Relaxed crystal structures

CsC6(N3) (Cmcm), relaxed in r2SCAN+rVV10:
{"group": "Cmcm", "cell": {"a": 4.244, "b": 18.358, "c": 7.34}, "sites": [["Cs", "4c", 0, 0.0579, 0.25], ["N", "4c", 0, 0.4196, 0.25], ["N", "8f", 0, 0.4208, 0.0893], ["C", "8g", 0.3331, 0.2487, 0.25], ["C", "16h", 0.1665, 0.2493, 0.0833]]}

CsC2N3 (P-62m), relaxed in r2SCAN+rVV10:
{"group": "P-62m", "cell": {"a": 8.556, "c": 4.5}, "sites": [["Cs", "3g", 0.7532, 0, 0.5], ["N", "3f", 0.3726, 0, 0], ["C", "6j", 0.5271, 0.1644, 0], ["N", "6j", 0.6952, 0.1891, 0]]}

CsC2N3 (P1), relaxed in r2SCAN+rVV10:
{"group": "P1", "cell": {"a": 8.495, "b": 8.473, "c": 4.719, "alpha": 95.92, "beta": 75.15, "gamma": 120}, "sites": [["Cs", "1a", 0.7532, 0, 0.5], ["Cs", "1a", -0.0133, 0.745, 0.6794], ["Cs", "1a", 0.2375, 0.2498, 0.7043], ["N", "1a", 0.37, 0.0029, 0.049], ["N", "1a", -0.0204, 0.3743, 0.1614], ["N", "1a", 0.6033, 0.6267, 0.1783], ["C", "1a", 0.5209, 0.1677, 0.0756], ["C", "1a", 0.8158, 0.3623, 0.151], ["C", "1a", 0.6156, 0.4722, 0.1627], ["C", "1a", 0.1457, 0.5288, 0.1515], ["C", "1a", 0.3558, 0.837, 0.0758], ["C", "1a", 0.4524, 0.639, 0.1621], ["N", "1a", 0.6884, 0.1921, 0.0871], ["N", "1a", 0.7779, 0.5002, 0.2168], ["N", "1a", 0.4869, 0.3098, 0.0859], ["N", "1a", 0.1825, 0.6941, 0.0704], ["N", "1a", 0.4956, 0.8126, 0.1059], ["N", "1a", 0.2763, 0.4977, 0.2137]]}

Cs2C7N10 (P1), relaxed in r2SCAN+rVV10:
{"group": "P1", "cell": {"a": 8.446, "b": 8.723, "c": 5.271, "alpha": 104.15, "beta": 61.47, "gamma": 122.32}, "sites": [["Cs", "1a", 0.76, 0.94, 0.42], ["Cs", "1a", 0.0453, 0.7828, 0.6411], ["N", "1a", 0.5668, 0.2845, 0.0824], ["C", "1a", 0.2586, 0.6173, 0.028], ["N", "1a", 0.2565, 0.7557, -0.0505], ["N", "1a", 0.0797, 0.465, 0.1627], ["N", "1a", 0.4383, 0.6342, -0.0329], ["C", "1a", 0.3627, 0.9289, 0.0013], ["C", "1a", -0.1056, 0.4182, 0.1884], ["C", "1a", 0.4655, 0.5048, 0.0095], ["N", "1a", 0.4949, -0.011, 0.1269], ["N", "1a", 0.8338, 0.536, 0.1902], ["N", "1a", 0.3723, 0.3307, -0.0674], ["N", "1a", 0.3207, 0.042, -0.0683], ["N", "1a", 0.7633, 0.2349, 0.2168], ["N", "1a", 0.6121, 0.5755, 0.1115], ["C", "1a", 0.6065, 0.1665, 0.1491], ["C", "1a", 0.67, 0.4676, 0.136], ["C", "1a", 0.4161, 0.2173, -0.0203]]}

CsC2N3 (C2), relaxed in r2SCAN+rVV10:
{"group": "C2", "cell": {"a": 10.168, "b": 8.04, "c": 7.409, "beta": 111.97}, "sites": [["Cs", "2a", 0, 0, 0], ["Cs", "4c", 0.202, 0.2138, 0.5657], ["C", "4c", 0.0837, 0.7967, 0.6636], ["C", "4c", 0.1421, 0.5795, 0.8776], ["C", "4c", 0.2326, 0.3269, 0.0429], ["N", "2b", 0, 0.8785, 0.5], ["N", "4c", 0.0449, 0.6489, 0.7134], ["N", "4c", 0.1359, 0.4133, 0.8935], ["N", "4c", 0.201, 0.8847, 0.7745], ["N", "4c", 0.2444, 0.6721, 0.01]]}

CsC2N3 (P1), relaxed in PBEsol:
{"group": "P1", "cell": {"a": 8.523, "b": 8.501, "c": 4.692, "alpha": 91.49, "beta": 78.15, "gamma": 119.91}, "sites": [["Cs", "1a", 0.7532, 0, 0.5], ["Cs", "1a", -0.0058, 0.7413, 0.6293], ["Cs", "1a", 0.2408, 0.2459, 0.7146], ["N", "1a", 0.3773, 0.0059, 0.0518], ["N", "1a", -0.0062, 0.3753, 0.1225], ["N", "1a", 0.6135, 0.6255, 0.1696], ["C", "1a", 0.5284, 0.1697, 0.072], ["C", "1a", 0.8295, 0.364, 0.1184], ["C", "1a", 0.6257, 0.4717, 0.1545], ["C", "1a", 0.1584, 0.529, 0.1222], ["C", "1a", 0.3643, 0.8399, 0.07], ["C", "1a", 0.4624, 0.638, 0.1513], ["N", "1a", 0.7003, 0.1969, 0.0561], ["N", "1a", 0.7934, 0.4998, 0.1868], ["N", "1a", 0.4903, 0.3082, 0.1025], ["N", "1a", 0.1938, 0.6984, 0.0514], ["N", "1a", 0.5025, 0.8137, 0.1091], ["N", "1a", 0.2888, 0.4941, 0.1826]]}

CsC2N3 (P1), relaxed in r2SCAN+rVV10:
{"group": "P1", "cell": {"a": 4.645, "b": 9.833, "c": 5.024, "alpha": 75.53, "beta": 99, "gamma": 87.89}, "sites": [["Cs", "1a", 0.506, 0.225, 0.5], ["Cs", "1a", 0.6411, 0.6652, 0.6879], ["C", "1a", 0.9556, 0.1142, 0.07], ["C", "1a", 0.2164, 0.9198, 0.0485], ["C", "1a", 0.7337, 0.9132, 0.1017], ["C", "1a", 0.0714, 0.3448, -0.0845], ["N", "1a", 0.1827, 0.0636, -0.0188], ["N", "1a", 0.7429, 0.0389, 1.1664], ["N", "1a", -0.0185, 0.8423, 0.0768], ["N", "1a", 0.4804, 0.8488, 0.0739], ["N", "1a", 0.9204, 0.2562, 0.0573], ["N", "1a", 0.19, 0.4374, -0.2116]]}

CsC2N3 (P1), relaxed in PBEsol:
{"group": "P1", "cell": {"a": 4.656, "b": 7.298, "c": 6.698, "alpha": 91.12, "beta": 103.01, "gamma": 74.28}, "sites": [["Cs", "1a", 0.696, 0.833, 0.46], ["Cs", "1a", 0.5048, 0.4634, 0.9098], ["C", "1a", 1.0845, 0.1497, 0.1703], ["C", "1a", 0.3381, 0.9654, 0.9533], ["C", "1a", 0.8664, 0.9393, 0.9833], ["C", "1a", 0.2172, 0.4048, 0.3532], ["N", "1a", 0.2909, 0.1313, 0.0538], ["N", "1a", 0.8845, 0.0447, 0.1515], ["N", "1a", 0.1099, 0.8776, 0.8947], ["N", "1a", 0.6097, 0.8818, 0.9022], ["N", "1a", 1.0608, 0.2828, 0.316], ["N", "1a", 0.3313, 0.5308, 0.406]]}

CsC2N3 (P1), relaxed in r2SCAN+rVV10:
{"group": "P1", "cell": {"a": 4.635, "b": 7.406, "c": 6.546, "alpha": 94.49, "beta": 103.77, "gamma": 72.22}, "sites": [["Cs", "1a", 0.696, 0.833, 0.46], ["Cs", "1a", 0.5221, 0.4463, 0.8925], ["C", "1a", 0.0988, 0.1517, 0.1859], ["C", "1a", 0.3618, 0.958, 0.9645], ["C", "1a", 0.8937, 0.9328, 0.9987], ["C", "1a", 0.2234, 0.4142, 0.3464], ["N", "1a", 0.301, 0.1303, 0.0619], ["N", "1a", 0.9071, 0.0459, 0.1712], ["N", "1a", 0.1401, 0.8669, 0.9067], ["N", "1a", 0.6413, 0.8703, 0.9168], ["N", "1a", 0.078, 0.2902, 0.3375], ["N", "1a", 0.3297, 0.5427, 0.372]]}

Cs2C7N10 (P1), relaxed in r2SCAN+rVV10:
{"group": "P1", "cell": {"a": 6.895, "b": 11.788, "c": 3.902, "alpha": 86.21, "beta": 101.93, "gamma": 116.63}, "sites": [["Cs", "1a", 0.667, 0.29, 0.5], ["Cs", "1a", 0.122, 0.6496, 0.5102], ["C", "1a", 0.1865, 0.3064, -0.0156], ["C", "1a", 0.2281, 0.9337, 0.9866], ["C", "1a", 0.5792, 0.9367, 0.0803], ["C", "1a", 0.1936, 0.1167, 0.9046], ["C", "1a", 0.8898, 0.1247, 0.0924], ["C", "1a", 0.8934, 0.9223, 0.036], ["C", "1a", 0.4925, 0.4824, 0.9307], ["N", "1a", -0.0073, 0.0551, 0.0109], ["N", "1a", 0.3005, 0.0525, 0.8555], ["N", "1a", 0.6892, 1.0639, 0.159], ["N", "1a", 0.2816, 0.2417, 0.8682], ["N", "1a", 0.9931, 0.2515, 0.0968], ["N", "1a", 0.0199, 0.8637, 0.0457], ["N", "1a", 0.6807, 0.8633, 0.0507], ["N", "1a", 0.3582, 0.8743, 0.0472], ["N", "1a", 0.2919, 0.4347, -0.0072], ["N", "1a", 0.6762, 0.528, 0.8907]]}

Cs2C7N10 (P1), relaxed in r2SCAN:
{"group": "P1", "cell": {"a": 6.901, "b": 13.299, "c": 4.195, "alpha": 78.41, "beta": 100.87, "gamma": 116.46}, "sites": [["Cs", "1a", 0.667, 0.29, 0.5], ["Cs", "1a", 0.2615, 0.7069, 0.6006], ["C", "1a", 0.1712, 0.2817, 0.0382], ["C", "1a", 0.2062, 0.9547, 0.9699], ["C", "1a", 0.5519, 0.953, 0.0575], ["C", "1a", 0.1836, 0.122, 0.936], ["C", "1a", 0.8628, 0.1152, 0.1065], ["C", "1a", 0.8718, 0.9425, 0.0244], ["C", "1a", 0.1814, 0.4457, 1.1345], ["N", "1a", -0.0266, 0.0603, 0.0242], ["N", "1a", 0.2883, 0.0682, 0.869], ["N", "1a", 0.6556, 0.0586, 0.1493], ["N", "1a", 0.2787, 0.234, 0.9296], ["N", "1a", 0.9673, 0.2256, 0.1306], ["N", "1a", -0.0055, 0.8894, 0.0205], ["N", "1a", 0.657, 0.8899, 0.0281], ["N", "1a", 0.3334, 0.8993, 0.0112], ["N", "1a", 0.2807, 0.3935, 0.0541], ["N", "1a", 1.105, 0.5023, 1.1945]]}

Cs2C7N10 (P1), relaxed in r2SCAN+rVV10:
{"group": "P1", "cell": {"a": 6.894, "b": 13.226, "c": 3.981, "alpha": 76.61, "beta": 103.1, "gamma": 115.74}, "sites": [["Cs", "1a", 0.667, 0.29, 0.5], ["Cs", "1a", 0.2461, 0.6995, 0.5766], ["C", "1a", 0.1669, 0.2742, 0.037], ["C", "1a", 0.2082, 0.9509, 0.9325], ["C", "1a", 0.555, 0.9474, 0.0277], ["C", "1a", 0.1818, 0.1172, 0.9147], ["C", "1a", 0.8636, 0.1073, 0.0991], ["C", "1a", 0.8743, 0.9371, -0.0073], ["C", "1a", 0.1688, 0.4367, 0.1321], ["N", "1a", -0.0259, 0.0542, 0.0044], ["N", "1a", 0.2868, 0.0654, 0.8354], ["N", "1a", 0.6574, 0.0506, 0.1374], ["N", "1a", 0.2742, 0.2287, 0.917], ["N", "1a", 0.9669, 0.2165, 0.1375], ["N", "1a", -0.0016, 0.8846, -0.0178], ["N", "1a", 0.6607, 0.8848, -0.0079], ["N", "1a", 0.337, 0.8953, -0.03], ["N", "1a", 0.2728, 0.3859, 0.0555], ["N", "1a", 0.0862, 0.4919, 0.1845]]}

Cs2C7N10 (P1), relaxed in r2SCAN+rVV10:
{"group": "P1", "cell": {"a": 6.895, "b": 10.651, "c": 3.907, "alpha": 87.1, "beta": 102.28, "gamma": 97.23}, "sites": [["Cs", "1a", 0.585, 0.328, 0.524], ["Cs", "1a", 0.4798, 0.6889, 0.5028], ["C", "1a", 0.0804, 0.3441, 1.04], ["C", "1a", 0.3328, 0.9757, -0.0593], ["C", "1a", 0.6814, 0.9722, 0.0342], ["C", "1a", 0.2027, 0.1631, 0.9301], ["C", "1a", 0.8919, 0.1548, 0.1185], ["C", "1a", 1.0041, 0.9611, -0.018], ["C", "1a", -0.0567, 0.5197, 1.0936], ["N", "1a", 1.033, 0.0936, 1.0101], ["N", "1a", 0.345, 0.1026, 0.8639], ["N", "1a", 0.7239, 0.0905, 0.1681], ["N", "1a", 0.2209, 0.2895, 0.927], ["N", "1a", 0.924, 0.2795, 0.1567], ["N", "1a", 0.1604, 0.9024, -0.0328], ["N", "1a", 0.8213, 0.9027, -0.0294], ["N", "1a", 0.4935, 0.9133, -0.0256], ["N", "1a", 0.0978, 0.472, 1.0319], ["N", "1a", -0.1964, 0.5656, 1.1324]]}
